Relaxed structures: amorphous Al75Si25 oxide

A learned potential made each cell by melting and quenching, and set its density. DFT then relaxed only the atoms.

A cell of the glass (Al22O49Si8), relaxed in r2SCAN:
79
Lattice="9.9126 0 0 0 9.9126 0 0 0 9.9126" pbc="T T T"
Si 5.082 5.947 0.026
Si 9.478 5.276 0.134
Al 2.89 8.484 0.101
Al 8.41 9.396 0.106
Al 7.502 2.589 0.347
O 1.173 4.783 0.324
Al 5.533 0.312 0.409
O 5.855 2.028 0.383
O 1.934 2.11 0.481
O 8.582 4.131 0.849
O 9.354 6.551 1.094
O 3.965 9.482 1.164
O 1.584 8.242 1.337
Al 1.783 3.457 1.528
O 5.653 6.017 1.576
Si 0.145 7.799 1.825
O 8.794 8.863 1.919
O 6.444 0.112 2.015
O 7.693 2.418 2.218
Al 8.715 3.727 2.608
O 0.482 3.348 2.776
O 3.436 6.555 2.769
O 2.857 3.302 2.919
Al 4.141 9.439 2.923
Al 6.325 1.636 2.987
Si 5.025 6.569 2.966
O 5.415 8.165 3.286
Al 7.216 8.998 3.257
O 4.558 1.134 3.431
O 0.445 7.176 3.367
O 8.242 5.035 3.688
O 5.757 3.283 3.779
Al 2.22 7.153 3.839
Al 4.132 2.74 4.004
O 2.723 8.859 4.01
Al 1.536 2.809 4.179
O 7.159 0.565 4.334
O 5.648 5.869 4.314
Al 9.018 6.486 4.384
O 7.715 7.666 4.449
O 1.348 1.115 4.609
Al 6.877 4.307 4.741
O 7.843 2.913 5.246
O 2.297 6.056 5.16
Si 2.108 9.788 5.321
O 3.137 2.935 5.409
O 0.852 3.753 5.566
Al 6.456 6.904 5.589
Si 7.297 1.471 5.74
O 9.745 6.161 5.921
Si 1.175 5.317 6.013
O 3.418 0.244 6.128
O 7.066 5.332 6.262
O 1.178 8.852 6.267
O 5.818 1.669 6.365
O 8.335 0.841 6.791
Al 2.09 3.044 6.826
O 5.872 7.897 6.803
Al 4.457 1.067 7.213
O 1.913 4.799 7.447
O 0.805 2.082 7.922
Al 7.531 4.879 7.945
O 3.207 2.185 8.007
Al 0.994 8.556 7.99
Al 8.896 1.816 8.083
O 7.801 3.183 8.425
Al 5.652 8.402 8.401
O 9.09 5.516 8.536
O 4.816 0.042 8.581
O 2.021 7.28 8.781
Si 2.014 1.5 8.947
O 9.491 8.691 8.91
O 2.077 9.79 8.916
Al 2.299 5.568 9.01
O 6.289 5.561 8.975
O 4.521 7.458 9.488
O 6.773 8.946 9.647
O 8.625 1.231 9.753
O 3.751 5.045 9.783

A cell of the glass (Al24O50Si7), relaxed in r2SCAN:
81
Lattice="9.9534 0 0 0 9.9534 0 0 0 9.9534" pbc="T T T"
O 4.006 0.596 0.072
O 1.374 9.07 0.105
Si 0.17 3.267 0.623
O 1.904 3.312 0.679
O 4.089 5.007 0.714
O 9.5 1.861 0.96
Al 5.362 3.715 1.06
Al 1.542 7.646 1.094
Al 8.517 0.531 1.534
O 7.992 8.631 1.579
Al 4.212 0.823 1.691
O 9.771 4.358 1.744
O 3.124 7.489 1.939
O 4.238 2.616 2.047
O 6.63 4.381 2.05
Al 3.803 5.915 2.273
O 5.127 9.411 2.283
Al 2.544 3.117 2.379
O 0.305 7.094 2.354
O 2.818 0.36 2.655
O 7.222 1.114 2.659
O 2.39 4.903 2.717
Al 0.65 5.407 2.804
O 9.81 9.842 2.828
Al 8.984 8.275 2.984
Al 3.609 8.759 3.271
O 5.109 5.944 3.396
Si 6.407 4.973 3.545
O 1.48 2.315 3.563
Al 6.264 9.663 3.593
Al 1.365 0.292 3.662
Al 7.222 2.167 4.105
O 2.02 8.462 4.083
O 7.612 8.623 4.123
O 5.978 3.525 4.33
O 7.673 5.6 4.352
O 0.334 4.9 4.462
O 4.74 9.057 4.637
O 8.714 2.647 4.699
Al 0.362 3.117 4.671
O 6.327 0.949 4.999
O 9.529 7.565 5.334
Al 9.097 5.808 5.399
O 1.217 0.23 5.496
O 3.627 4.56 5.627
Al 4.781 3.29 5.672
Al 1.343 8.19 5.704
O 3.798 1.716 5.772
Al 7.96 8.411 5.837
Al 5.004 0.281 5.944
O 2.285 6.751 6.181
O 1.111 2.881 6.321
Al 2.136 1.414 6.367
O 6.774 7.365 6.567
Si 3.275 5.649 6.739
O 5.784 3.579 7.035
O 8.163 9.684 6.955
O 9.794 5.536 7.08
O 4.629 8.87 7.246
Al 0.742 4.073 7.547
O 4.52 6.277 7.577
Si 5.574 7.525 7.628
O 0.949 8.305 7.601
O 5.469 1.12 7.673
O 2.533 0.464 7.876
O 7.84 2.18 7.963
O 2.443 4.696 7.96
Si 6.253 2.52 8.116
Si 8.462 0.707 8.177
O 0.131 0.818 8.326
Al 0.259 6.787 8.407
Al 4.257 0.149 8.483
Si 1.226 9.618 8.567
O 0.045 3.786 9.065
O 6.063 7.848 9.133
O 8.853 7.316 9.209
O 7.912 0.113 9.606
O 5.884 2.92 9.612
Al 2.544 4.835 9.759
O 1.515 6.322 9.784
Al 7.607 8.278 9.846

A cell of the glass (Al22O49Si8), relaxed in r2SCAN:
79
Lattice="9.9126 0 0 0 9.9126 0 0 0 9.9126" pbc="T T T"
Al 3.38 6.211 0.102
O 0.992 4.631 0.336
O 4.565 7.527 0.335
O 8.62 5.364 0.444
Al 8.2 8.581 0.553
O 3.927 4.441 0.713
Al 0.865 6.557 0.74
O 7.796 0.294 0.935
Al 2.455 3.453 0.949
Al 5.67 3.992 0.883
Al 4.541 1.083 1.228
O 5.916 2.227 1.383
O 8.439 2.793 1.487
Al 9.653 3.977 1.599
O 9.676 7.776 1.56
O 2.349 6.371 1.699
O 7.082 7.637 1.662
Si 7.448 1.596 1.798
O 3.234 2.027 1.94
Al 5.284 7.94 1.851
Al 7.904 6.078 1.983
O 6.414 5.113 2.071
O 1.122 0.415 2.23
O 1.142 3.053 2.194
O 5.007 9.681 2.362
Si 1.844 1.702 2.825
Al 0.558 8.823 2.797
O 9.25 5.216 2.854
O 4.51 6.89 3.085
O 7.272 1.2 3.379
Al 5.653 5.648 3.617
Al 2.706 6.452 3.568
O 1.656 7.895 3.795
O 1.705 5.043 3.95
Al 5.364 0.26 4.121
O 5.114 4.157 4.147
O 9.427 9.114 4.223
O 2.124 1.69 4.372
Si 0.177 5.079 4.419
O 6.896 6.573 4.425
Al 8.185 0.359 4.701
O 6.682 9.192 4.769
O 4.96 1.77 5.033
O 3.915 9.494 5.021
O 9.501 3.774 5.11
O 9.695 6.404 5.207
Al 0.514 7.942 5.229
Si 5.349 3.351 5.517
O 3.31 6.464 5.478
Si 6.752 7.73 5.537
Al 3.281 1.209 5.551
O 8.579 1.3 6.042
O 6.817 3.474 6.128
Al 3.55 8.117 6.087
Al 8.468 2.992 6.246
O 4.198 3.776 6.524
O 5.469 7.588 6.494
O 8.065 8.046 6.481
O 1.573 8.38 6.514
Al 3.314 5.232 6.857
O 2.808 1.367 7.156
O 1.726 4.791 7.359
O 3.642 8.558 7.823
O 7.878 5.95 7.911
Si 7.976 7.564 8.027
O 9.06 3.671 8.173
O 4.118 5.995 8.32
Al 1.892 8.454 8.253
Al 5.007 7.586 8.395
Al 0.942 3.894 8.514
Si 2.656 1.169 8.724
O 6.677 8.11 8.835
Si 7.971 4.71 8.928
O 9.131 8.096 9.004
O 1.592 0.023 9.076
O 1.983 2.615 9.304
O 6.578 4.087 9.333
O 1.824 7.033 9.287
O 4.059 0.986 9.52

A cell of the glass (Al22O47Si7), relaxed in r2SCAN:
76
Lattice="9.7601 0 0 0 9.7601 0 0 0 9.7601" pbc="T T T"
O 4.544 3.588 0.037
O 8.689 8.53 0.102
Al 4.939 9.636 0.18
Al 7.91 3.997 0.444
O 3.474 6.807 0.796
Al 9.722 6.922 0.906
Al 1.877 9.718 0.948
O 6.292 9.067 1.106
O 3.589 0.294 1.341
O 1.032 1.423 1.332
Si 9.26 1.824 1.392
O 6.538 4.408 1.434
Si 7.827 8.931 1.476
Si 5.081 3.766 1.584
O 1.138 8.318 1.802
O 0.923 5.665 1.928
O 8.405 0.587 2.049
O 9.01 3.27 2.122
Al 2.697 6.03 2.07
O 5.137 2.336 2.3
O 8.319 7.613 2.35
O 4.007 4.731 2.515
Al 4.195 1.019 2.89
Al 9.696 4.611 2.994
Al 1.431 8.218 3.544
O 4.849 9.374 3.622
O 2.597 6.805 3.703
O 8.258 5.322 3.772
O 5.516 6.739 3.838
O 1.939 0.011 4.129
Al 4.549 5.32 4.163
Al 8.273 7.09 4.203
O 3.617 1.957 4.423
O 0.961 4.397 4.364
Si 5.569 8.236 4.4
O 0.279 7.293 4.524
O 7.206 8.613 4.703
O 5.705 4.057 4.812
Al 1.594 5.933 5.075
Si 2.349 1.142 5.228
Al 7.396 4.608 5.169
Al 5 2.523 5.479
O 3.365 5.211 5.509
O 6.069 1.254 5.722
O 1.226 2.147 5.69
O 7.286 6.21 5.903
O 8.36 3.419 6.016
Al 0.421 3.677 6.035
O 5.016 8.107 5.975
Al 7.163 0.074 6.176
O 3.145 0.528 6.485
O 0.792 5.436 6.582
Al 6.193 7.046 6.968
Al 3.844 8.885 7.099
O 4.579 3.193 7.174
Al 3.793 4.814 7.171
O 0.044 8.478 7.226
O 2.616 7.6 7.308
O 8.263 0.902 7.365
O 7.054 8.506 7.45
Al 8.425 2.629 7.815
O 4.988 6.027 7.78
O 0.232 3.476 7.911
Si 1.3 8.146 8.126
Al 8.525 9.097 8.2
Al 0.774 5.149 8.381
O 2.656 5.155 8.436
O 6.886 3.46 8.488
Si 5.372 2.802 8.629
O 4.474 8.469 8.694
O 5.364 1.237 8.901
Al 3.655 6.743 8.872
O 1.753 9.39 9.02
O 0.935 6.888 9.11
O 8.54 2.287 9.748
O 8.98 5.338 9.75

A cell of the glass (Al22O49Si8), relaxed in r2SCAN:
79
Lattice="9.9126 0 0 0 9.9126 0 0 0 9.9126" pbc="T T T"
Al 3.032 1.809 0.277
O 5.533 8.209 0.25
Al 0.677 0.424 0.352
O 1.093 5.697 0.444
O 9.431 1.846 0.621
O 4.669 1.013 0.746
Al 9.173 5.953 0.878
O 2.226 0.361 1.159
Si 2.405 6.474 1.161
O 5.539 3.448 1.326
O 8.128 4.61 1.284
O 2.583 3.018 1.428
Al 6.463 4.946 1.414
O 7.168 1.21 1.744
O 2.078 7.803 1.938
O 9.423 9.659 1.862
Si 8.709 1.259 1.994
Al 5.61 1.833 2.021
Al 5.709 7.92 2.007
O 2.98 5.454 2.346
O 9.343 6.924 2.304
O 5.6 6.175 2.353
Al 2.703 9.313 2.535
O 7.193 8.489 2.565
Si 2.487 3.901 2.719
Si 8.776 8.313 2.803
O 4.467 8.824 2.885
O 9.166 2.024 3.297
O 1.026 3.963 3.378
Al 4.653 5.313 3.644
O 5.243 1.433 3.733
O 2.365 0.475 3.804
O 3.665 3.74 3.827
O 5.978 4.147 4.126
Si 0.002 3.087 4.268
O 9.049 8.618 4.341
Al 5.044 9.661 4.34
Al 4.944 2.787 4.903
O 8.839 3.968 5.028
O 4.486 6.328 5.048
Al 2.486 0.99 5.421
O 0.836 2.22 5.375
Al 7.196 4.175 5.421
O 6.239 8.908 5.458
Al 8.023 8.942 5.693
O 3.956 9.772 5.727
O 8.231 0.744 6.018
O 3.52 2.417 6.04
O 6.367 2.706 6.132
O 6.828 5.655 6.246
Si 5.272 5.998 6.42
O 1.377 0.191 6.617
Al 9.834 1.254 6.553
Al 5.06 9.083 6.915
O 4.567 4.779 7.235
O 8.616 8.289 7.193
Al 7.216 1.638 7.333
Al 3.355 3.528 7.428
O 5.137 7.305 7.478
O 9.002 1.979 7.902
O 1.908 4.306 7.918
O 0.703 6.666 7.919
O 6.122 0.264 7.972
Al 2.063 9.745 8.167
Si 9.486 7.767 8.402
O 3.764 9.354 8.361
Si 0.892 5.239 8.655
O 3.999 2.816 8.924
O 6.939 2.778 8.869
O 1.751 1.356 8.998
O 9.404 4.53 8.97
O 0.592 9.005 9.014
Al 4.966 6.789 9.204
Al 8.67 3.001 9.308
Al 5.488 3.61 9.376
Al 5.149 9.793 9.428
O 5.867 5.346 9.646
O 8.656 7.162 9.621
O 3.381 6.561 9.822

A cell of the glass (Al24O50Si7), relaxed in r2SCAN:
81
Lattice="9.9534 0 0 0 9.9534 0 0 0 9.9534" pbc="T T T"
O 8.43 3.535 0.21
O 4.812 7.441 0.214
Al 5.92 8.946 0.429
O 8.557 0.726 0.599
O 1.792 3.394 0.556
O 9.883 6.451 0.681
Al 8.649 5.182 0.931
O 1.951 8.621 0.869
O 6.163 2.225 1.328
Al 7.938 2.177 1.252
O 2.778 5.857 1.323
O 3.75 1.207 1.53
Al 2.193 0.326 1.576
Si 4.334 6.524 1.563
Al 1.385 7.105 1.556
O 5.379 5.357 1.904
Al 2.352 4.193 2.003
O 6.066 9.651 2.114
Al 5.224 1.258 2.477
O 8.186 4.885 2.552
O 7.174 7.264 2.749
O 4.037 7.629 2.682
O 8.768 2.181 2.844
O 1.144 0.54 2.905
O 0.921 4.061 3.06
Al 6.619 5.698 3.224
O 1.173 7.121 3.252
Al 9.192 3.772 3.424
Al 6.947 8.796 3.426
O 3.318 3.991 3.525
Al 9.616 0.81 3.695
O 5.118 2.083 4.002
O 8.245 9.764 4.146
Al 4.389 7.433 4.374
Al 4.883 4.017 4.479
O 6.745 4.159 4.475
O 5.074 5.841 4.478
Al 1.855 3.995 4.631
O 5.667 8.616 4.658
Si 1.431 7.047 4.825
O 9.223 3.883 5.142
O 2.832 7.919 5.248
O 1.727 5.561 5.348
O 7.971 6.179 5.389
O 1.977 2.521 5.546
O 9.806 1.135 5.578
O 0.178 7.785 5.566
Al 5.093 1.651 5.697
Si 7.849 4.561 5.656
Al 8.279 0.34 6.142
O 6.606 0.872 6.123
O 4.241 0.262 6.248
O 4.67 3.323 6.193
Si 8.758 7.281 6.293
Al 5.875 9.15 6.342
O 7.735 8.564 6.455
Si 1.144 1.597 6.562
Al 3.13 8.973 6.742
O 7.499 4.199 7.148
O 1.73 0.162 7.16
O 4.889 7.982 7.183
O 9.142 6.653 7.688
O 8.544 0.692 7.878
O 1.002 2.514 7.946
Al 4.476 3.813 7.894
O 4.049 5.403 8.252
O 2.663 8.078 8.254
Al 4.143 7.076 8.471
O 3.541 2.508 8.809
O 5.835 3.262 8.914
Al 7.334 4.189 8.854
O 9.823 8.76 9.14
Al 1.574 9.186 9.07
Si 8.553 9.822 9.225
Si 1.953 2.4 9.266
Al 8.77 7.185 9.282
O 5.369 0.263 9.364
O 7.601 5.804 9.619
O 7.491 8.537 9.555
O 1.714 0.874 9.831
Al 5.034 1.886 9.833
